Relaxed structures: I-42d AgAlSe2(103) on P63/mmc K3As(10-10)

2 cells of AgAlSe2(103) on 2 of K3As(10-10), with [010] along [1-210]; the film is strained by −3.0% and −3.7% in the plane and +3.8% along its normal. The learned potential PET-MAD placed the film on the substrate, for up to three pairs of terminations. DFT then relaxed up to 6 Å on each side of the interface, with the rest of the substrate held and the rest of the film rigid, and the same atoms of each slab alone.

The interface (24 Ag, 24 Al, 20 As, 60 K and 48 Se atoms), relaxed in r2SCAN+rVV10:
176
Lattice="5.7547 0 0 0 20.34 0 0 0 57.6" pbc="T T F"
K 2.877 7.632 6.533
K 2.877 17.802 6.533
K 5.749 0.759 8.133
K 5.747 4.322 8.13
K 5.749 10.929 8.133
K 5.747 14.492 8.13
As 5.746 7.625 8.352
As 5.746 17.795 8.352
As 2.869 2.536 9.752
As 2.869 12.706 9.752
K 2.866 5.908 9.915
K 2.871 9.344 9.921
K 2.866 16.078 9.915
K 2.871 19.514 9.921
K 5.75 2.539 11.468
K 5.75 12.709 11.468
K 5.752 7.619 11.621
K 5.752 17.789 11.621
K 2.877 0.833 13.202
K 2.877 4.252 13.202
As 2.877 7.628 13.202
K 2.877 11.003 13.202
K 2.877 14.422 13.202
As 2.877 17.797 13.202
As 0 2.543 14.863
K 0 5.918 14.863
K 0 9.337 14.863
As 0 12.713 14.863
K 0 16.088 14.863
K 0 19.507 14.863
K 2.877 2.543 16.524
K 2.877 7.628 16.524
K 2.877 12.713 16.524
K 2.877 17.797 16.524
K 0 0.833 18.185
K 0 4.252 18.185
As 0 7.628 18.185
K 0 11.003 18.185
K 0 14.422 18.185
As 0 17.797 18.185
As 2.877 2.543 19.847
K 2.877 5.918 19.847
K 2.877 9.337 19.847
As 2.877 12.713 19.847
K 2.877 16.088 19.847
K 2.877 19.507 19.847
K 0 2.543 21.508
K 0 7.628 21.508
K 0 12.713 21.508
K 0 17.797 21.508
K 2.877 0.833 23.169
K 2.877 4.252 23.169
As 2.877 7.628 23.169
K 2.877 11.003 23.169
K 2.877 14.422 23.169
As 2.877 17.797 23.169
As 0 2.543 24.83
K 0 5.918 24.83
K 0 9.337 24.83
As 0 12.713 24.83
K 0 16.088 24.83
K 0 19.507 24.83
K 2.826 18.538 26.429
K 2.91 2.795 26.479
K 2.866 13.779 26.62
K 2.932 7.859 26.66
As 5.633 17.598 27.735
As 0.072 7.402 27.898
K 5.682 11.495 28.147
K 0.163 0.433 28.59
K 0.053 4.027 28.611
K 2.709 16.929 29.358
As 3.041 2.105 29.576
As 2.616 13.436 29.873
K 5.631 15.196 30.135
K 2.98 5.628 30.237
K 0.746 8.456 30.853
K 3.657 19.852 31.597
Se 0.797 18.259 31.812
Se 5.707 5.058 31.978
Se 2.997 14.783 31.98
K 1.162 2.087 32.234
Se 3.635 8.444 32.167
K 3.985 11.68 32.29
Al 1.809 16.735 33.292
Al 4.658 6.741 33.423
Se 3.937 1.774 34.034
Al 4.741 4.067 33.999
Se 0.959 11.872 34.03
Al 1.902 14.076 34.088
Ag 2.356 9.521 34.225
Ag 0.148 19.206 34.152
Se 3.642 17.679 34.639
Ag 2.855 5.584 34.789
Se 0.75 7.511 34.81
Ag 0.016 15.703 34.761
Se 0.99 3.826 35.444
Se 3.889 13.985 35.499
Al 2.425 1.967 35.885
Al 5.266 12.076 35.959
Se 1.15 20.305 36.248
Se 3.973 10.126 36.267
Al 2.503 18.347 36.68
Al 5.314 8.18 36.75
Se 0.898 16.677 37.226
Se 3.778 6.461 37.277
Ag 5.322 4.357 37.556
Ag 2.414 14.581 37.566
Se 3.599 2.414 37.929
Se 0.742 12.601 37.939
Ag 5.386 0.556 38.392
Ag 2.509 10.726 38.392
Se 0.978 8.612 38.596
Se 3.856 18.782 38.596
Al 2.438 6.841 39.168
Al 5.315 17.011 39.168
Se 1.133 4.911 39.562
Se 4.011 15.081 39.562
Al 2.438 2.979 39.945
Al 5.316 13.149 39.945
Se 0.977 1.209 40.52
Se 3.855 11.379 40.52
Ag 5.393 9.269 40.729
Ag 2.516 19.439 40.729
Se 3.624 7.391 41.164
Se 0.747 17.561 41.164
Ag 5.386 5.513 41.61
Ag 2.509 15.683 41.61
Se 3.856 3.398 41.814
Se 0.978 13.568 41.814
Al 5.315 1.627 42.386
Al 2.438 11.798 42.386
Se 1.133 9.867 42.78
Se 4.011 20.037 42.78
Al 2.438 7.935 43.163
Al 5.316 18.105 43.163
Se 0.977 6.165 43.737
Se 3.855 16.335 43.737
Ag 2.516 4.055 43.946
Ag 5.393 14.225 43.946
Se 0.747 2.177 44.382
Se 3.624 12.347 44.382
Ag 2.509 0.299 44.827
Ag 5.386 10.469 44.827
Se 3.856 8.354 45.032
Se 0.978 18.524 45.032
Al 5.315 6.584 45.603
Al 2.438 16.754 45.603
Se 3.976 4.662 46.028
Se 1.099 14.832 46.028
Al 5.345 2.739 46.403
Al 2.468 12.909 46.403
Se 3.847 0.97 46.942
Se 0.97 11.14 46.942
Ag 2.462 9.006 47.154
Ag 5.339 19.176 47.154
Se 0.814 6.992 47.589
Se 3.691 17.162 47.589
Se 1.037 3.168 48.252
Ag 2.84 5.256 48.341
Se 3.914 13.338 48.252
Ag 5.718 15.426 48.341
Al 2.496 1.361 48.906
Al 5.373 11.531 48.906
Al 4.809 7.242 49.138
Al 1.932 17.412 49.138
Se 4.084 9.478 49.162
Se 1.207 19.648 49.162
Ag 4.817 3.507 49.927
Ag 1.94 13.677 49.927
Ag 5.08 0.375 50.394
Ag 2.202 10.545 50.394
Se 3.863 5.864 50.65
Se 0.986 16.034 50.65
Se 3.209 1.802 51.082
Se 0.332 11.972 51.082

The strained slab of I-42d AgAlSe2(103) alone (24 Ag, 24 Al and 48 Se atoms), relaxed in r2SCAN+rVV10:
96
Lattice="5.7547 0 0 0 20.34 0 0 0 33.6" pbc="T T F"
Se 3.984 9.092 7.148
Se 1.097 19.252 7.143
Se 4.139 5.288 8.114
Se 1.259 15.455 8.117
Al 4.831 7.554 8.517
Al 1.95 17.721 8.517
Ag 2.806 9.598 9.331
Ag 5.691 19.776 9.33
Se 3.874 1.585 9.402
Se 0.996 11.753 9.402
Al 4.964 3.622 9.528
Al 2.088 13.79 9.529
Se 0.82 7.793 10.116
Se 3.696 17.97 10.113
Ag 2.76 5.943 10.233
Ag 5.631 16.118 10.231
Se 1.155 3.86 10.793
Se 4.033 14.03 10.793
Al 2.454 1.873 11.283
Al 5.331 12.043 11.283
Se 3.954 10.162 11.665
Se 1.077 20.333 11.665
Al 5.332 8.26 12.084
Al 2.454 18.429 12.084
Se 3.844 6.474 12.609
Se 0.965 16.644 12.608
Ag 5.382 4.343 12.841
Ag 2.504 14.513 12.84
Se 3.629 2.45 13.299
Se 0.751 12.62 13.299
Ag 5.393 0.564 13.75
Ag 2.516 10.733 13.75
Se 0.985 8.619 13.954
Se 3.862 18.789 13.954
Al 2.445 6.848 14.527
Al 5.322 17.018 14.527
Se 1.14 4.918 14.92
Se 4.017 15.088 14.92
Al 2.445 2.986 15.303
Al 5.322 13.156 15.303
Se 0.984 1.216 15.878
Se 3.861 11.386 15.878
Ag 5.4 9.276 16.087
Ag 2.522 19.446 16.087
Se 3.631 7.398 16.523
Se 0.753 17.568 16.523
Ag 5.393 5.52 16.968
Ag 2.516 15.69 16.968
Se 3.862 3.405 17.172
Se 0.985 13.575 17.172
Al 5.322 1.635 17.744
Al 2.445 11.805 17.744
Se 1.14 9.874 18.138
Se 4.017 20.044 18.138
Al 2.445 7.942 18.521
Al 5.322 18.112 18.521
Se 0.984 6.172 19.095
Se 3.861 16.342 19.095
Ag 2.522 4.062 19.304
Ag 5.4 14.232 19.304
Se 0.753 2.184 19.74
Se 3.631 12.354 19.74
Ag 2.516 0.306 20.185
Ag 5.393 10.476 20.185
Se 3.862 8.362 20.39
Se 0.985 18.532 20.39
Al 5.322 6.591 20.962
Al 2.445 16.761 20.962
Se 3.983 4.669 21.386
Se 1.105 14.839 21.386
Al 5.352 2.747 21.761
Al 2.475 12.917 21.761
Se 3.854 0.978 22.3
Se 0.976 11.148 22.3
Ag 2.469 9.013 22.513
Ag 5.346 19.183 22.513
Se 0.821 6.999 22.947
Se 3.698 17.169 22.947
Se 1.044 3.176 23.61
Se 3.921 13.346 23.61
Ag 2.847 5.263 23.699
Ag 5.724 15.433 23.699
Al 2.503 1.368 24.265
Al 5.38 11.538 24.265
Al 4.816 7.249 24.496
Se 4.091 9.485 24.52
Al 1.939 17.419 24.496
Se 1.213 19.655 24.52
Ag 4.824 3.514 25.285
Ag 1.946 13.684 25.285
Ag 5.086 0.383 25.752
Ag 2.209 10.553 25.752
Se 3.87 5.872 26.009
Se 0.992 16.041 26.009
Se 3.216 1.81 26.44
Se 0.338 11.98 26.44

The interface (24 Ag, 24 Al, 20 As, 60 K and 48 Se atoms), relaxed in r2SCAN+rVV10:
176
Lattice="5.7547 0 0 0 20.34 0 0 0 60.48" pbc="T T F"
K 2.877 7.632 7.618
K 2.877 17.802 7.618
K 5.749 0.759 9.219
K 5.747 4.322 9.215
K 5.749 10.929 9.219
K 5.747 14.492 9.215
As 5.746 7.625 9.438
As 5.746 17.795 9.438
As 2.869 2.536 10.837
As 2.869 12.706 10.837
K 2.866 5.908 11.001
K 2.871 9.344 11.007
K 2.866 16.078 11.001
K 2.871 19.514 11.007
K 5.75 2.539 12.554
K 5.75 12.709 12.554
K 5.752 7.619 12.707
K 5.752 17.789 12.707
K 2.877 0.833 14.287
K 2.877 4.252 14.287
As 2.877 7.628 14.287
K 2.877 11.003 14.287
K 2.877 14.422 14.287
As 2.877 17.797 14.287
As 0 2.543 15.948
K 0 5.918 15.948
K 0 9.337 15.948
As 0 12.713 15.948
K 0 16.088 15.948
K 0 19.507 15.948
K 2.877 2.543 17.61
K 2.877 7.628 17.61
K 2.877 12.713 17.61
K 2.877 17.797 17.61
K 0 0.833 19.271
K 0 4.252 19.271
As 0 7.628 19.271
K 0 11.003 19.271
K 0 14.422 19.271
As 0 17.797 19.271
As 2.877 2.543 20.932
K 2.877 5.918 20.932
K 2.877 9.337 20.932
As 2.877 12.713 20.932
K 2.877 16.088 20.932
K 2.877 19.507 20.932
K 0 2.543 22.593
K 0 7.628 22.593
K 0 12.713 22.593
K 0 17.797 22.593
K 2.877 0.833 24.255
K 2.877 4.252 24.255
As 2.877 7.628 24.255
K 2.877 11.003 24.255
K 2.877 14.422 24.255
As 2.877 17.797 24.255
As 0 2.543 25.916
K 0 5.918 25.916
K 0 9.337 25.916
As 0 12.713 25.916
K 0 16.088 25.916
K 0 19.507 25.916
K 2.784 12.348 27.528
K 2.985 2.122 27.565
K 3.001 7.65 27.756
K 2.778 18.028 27.789
K 0.289 3.839 29.07
K 5.47 14.073 29.097
As 0.219 7.2 29.285
As 5.563 17.375 29.277
K 5.544 10.442 30.047
K 0.269 0.138 30.428
As 3.32 2.452 30.688
As 2.433 12.795 30.666
K 2.483 16.06 30.743
K 3.381 5.788 30.865
Ag 2.847 11.087 32.312
K 1.171 8.023 32.604
Ag 3.091 1.12 32.73
K 0.439 3.04 32.747
K 4.977 17.59 32.822
K 5.386 13.09 32.919
Se 4.137 9.434 33.8
Se 1.246 19.854 33.762
Se 1.673 15.58 34.006
Se 4.236 5.397 34.058
Ag 2.377 17.884 35.034
Se 1.694 11.923 35.093
Se 4.353 1.704 35.183
Ag 5.215 7.425 35.309
Al 3.082 10.093 35.785
Al 2.129 14.15 35.83
Al 0.152 20.318 35.794
Al 4.726 3.98 35.882
Ag 0.418 16.163 36.409
Ag 3.072 5.969 36.53
Se 1.608 8.277 36.501
Se 4.528 18.403 36.452
Se 1.067 4.278 37.024
Se 4.12 14.504 37.074
Ag 0.366 12.721 37.261
Ag 3.087 2.559 37.381
Se 1.546 0.39 37.724
Se 4.448 10.623 37.704
Al 0.079 8.769 38.283
Al 2.992 18.899 38.254
Se 4.493 6.827 38.654
Se 1.634 16.975 38.652
Al 0.051 4.873 39.092
Al 2.949 15.031 39.09
Se 4.371 3.059 39.646
Se 1.494 13.229 39.646
Ag 0.155 0.949 39.855
Ag 3.032 11.119 39.855
Se 1.263 9.241 40.291
Se 4.141 19.411 40.291
Ag 3.026 7.362 40.736
Ag 0.149 17.532 40.736
Se 1.495 5.248 40.941
Se 4.372 15.418 40.941
Al 2.955 3.477 41.513
Al 0.077 13.647 41.513
Se 1.65 1.547 41.907
Se 4.527 11.717 41.907
Al 0.078 9.785 42.29
Al 2.955 19.955 42.29
Se 4.371 8.015 42.864
Se 1.494 18.185 42.864
Ag 0.155 5.905 43.073
Ag 3.032 16.075 43.073
Se 4.141 4.027 43.509
Se 1.263 14.197 43.509
Ag 0.149 2.149 43.954
Ag 3.026 12.319 43.954
Se 4.372 0.034 44.158
Se 1.495 10.204 44.158
Al 2.955 8.434 44.73
Al 0.077 18.604 44.73
Se 1.65 6.503 45.124
Se 4.527 16.673 45.124
Al 2.955 4.571 45.507
Al 0.078 14.741 45.507
Se 1.494 2.801 46.081
Se 4.371 12.971 46.081
Ag 3.032 0.691 46.291
Ag 0.155 10.861 46.291
Se 4.141 8.983 46.727
Se 1.263 19.153 46.727
Ag 0.107 7.075 47.183
Ag 2.984 17.245 47.183
Se 4.36 4.936 47.422
Se 1.483 15.106 47.422
Al 0.089 3.148 47.952
Al 2.966 13.318 47.952
Se 4.466 1.253 48.377
Se 1.589 11.423 48.377
Al 2.961 9.54 48.759
Al 0.084 19.71 48.759
Se 1.648 7.561 49.222
Se 4.525 17.731 49.222
Ag 3.261 5.505 49.775
Ag 0.384 15.675 49.775
Se 1.34 3.636 49.905
Se 4.218 13.806 49.905
Al 5.47 7.804 50.514
Al 2.593 17.974 50.514
Se 4.375 9.838 50.635
Se 1.498 20.008 50.635
Ag 3.294 1.853 50.705
Ag 0.417 12.023 50.705
Al 5.353 3.863 51.516
Al 2.476 14.033 51.516
Se 4.638 6.126 51.914
Se 1.76 16.296 51.914
Se 4.551 2.286 52.861
Se 1.674 12.456 52.861

The strained slab of I-42d AgAlSe2(103) alone (24 Ag, 24 Al and 48 Se atoms), relaxed in r2SCAN+rVV10:
96
Lattice="5.7547 0 0 0 20.34 0 0 0 33.6" pbc="T T F"
Se 3.716 9.602 7.168
Se 0.839 19.772 7.168
Se 4.374 5.542 7.596
Se 1.497 15.712 7.596
Ag 2.729 0.843 7.851
Ag 5.607 11.013 7.851
Ag 5.326 7.905 8.323
Ag 2.449 18.075 8.323
Se 4.594 1.929 9.08
Al 5.319 4.166 9.113
Se 1.717 12.099 9.08
Al 2.442 14.336 9.113
Al 3.004 10.049 9.341
Al 0.127 20.219 9.341
Ag 3.367 6.176 9.89
Ag 0.49 16.346 9.89
Se 1.545 8.241 9.99
Se 4.422 18.411 9.99
Se 1.31 4.431 10.665
Se 4.188 14.601 10.665
Ag 2.972 2.418 11.087
Ag 0.095 12.588 11.087
Se 1.488 0.273 11.295
Se 4.366 10.443 11.295
Al 0.099 8.669 11.843
Al 2.976 18.839 11.843
Se 4.476 6.75 12.221
Se 1.599 16.92 12.221
Al 0.062 4.838 12.668
Al 2.94 15.008 12.668
Se 4.375 3.025 13.219
Se 1.498 13.195 13.219
Ag 0.159 0.915 13.428
Ag 3.037 11.085 13.428
Se 1.268 9.207 13.864
Se 4.145 19.377 13.864
Ag 3.03 7.329 14.309
Ag 0.153 17.499 14.309
Se 1.499 5.214 14.513
Se 4.376 15.384 14.513
Al 2.959 3.444 15.085
Al 0.081 13.614 15.085
Se 1.654 1.513 15.479
Se 4.532 11.683 15.479
Al 0.082 9.751 15.862
Al 2.959 19.921 15.862
Se 4.375 7.981 16.436
Se 1.498 18.151 16.436
Ag 0.159 5.871 16.645
Ag 3.037 16.041 16.645
Se 4.145 3.993 17.081
Se 1.268 14.163 17.081
Ag 0.153 2.115 17.526
Ag 3.03 12.285 17.526
Se 4.376 0.001 17.731
Se 1.499 10.171 17.731
Al 2.959 8.4 18.303
Al 0.081 18.57 18.303
Se 1.654 6.47 18.697
Se 4.532 16.64 18.697
Al 2.959 4.537 19.08
Al 0.082 14.707 19.08
Se 1.498 2.768 19.654
Se 4.375 12.938 19.654
Ag 3.037 0.658 19.863
Ag 0.159 10.828 19.863
Se 4.145 8.95 20.299
Se 1.268 19.12 20.299
Ag 0.111 7.041 20.756
Ag 2.988 17.211 20.756
Se 4.364 4.902 20.995
Se 1.487 15.073 20.995
Al 0.093 3.115 21.524
Al 2.971 13.285 21.524
Se 4.47 1.219 21.949
Se 1.593 11.389 21.949
Al 2.965 9.507 22.332
Al 0.088 19.677 22.332
Se 1.652 7.527 22.794
Se 4.529 17.697 22.794
Ag 3.265 5.471 23.348
Ag 0.388 15.641 23.348
Se 1.345 3.603 23.477
Se 4.222 13.773 23.477
Al 5.474 7.77 24.086
Al 2.597 17.94 24.086
Se 4.379 9.804 24.207
Se 1.502 19.974 24.207
Ag 3.298 1.819 24.278
Ag 0.421 11.989 24.278
Al 5.357 3.829 25.088
Al 2.48 13.999 25.088
Se 4.642 6.093 25.486
Se 1.764 16.263 25.486
Se 4.556 2.252 26.433
Se 1.678 12.422 26.433
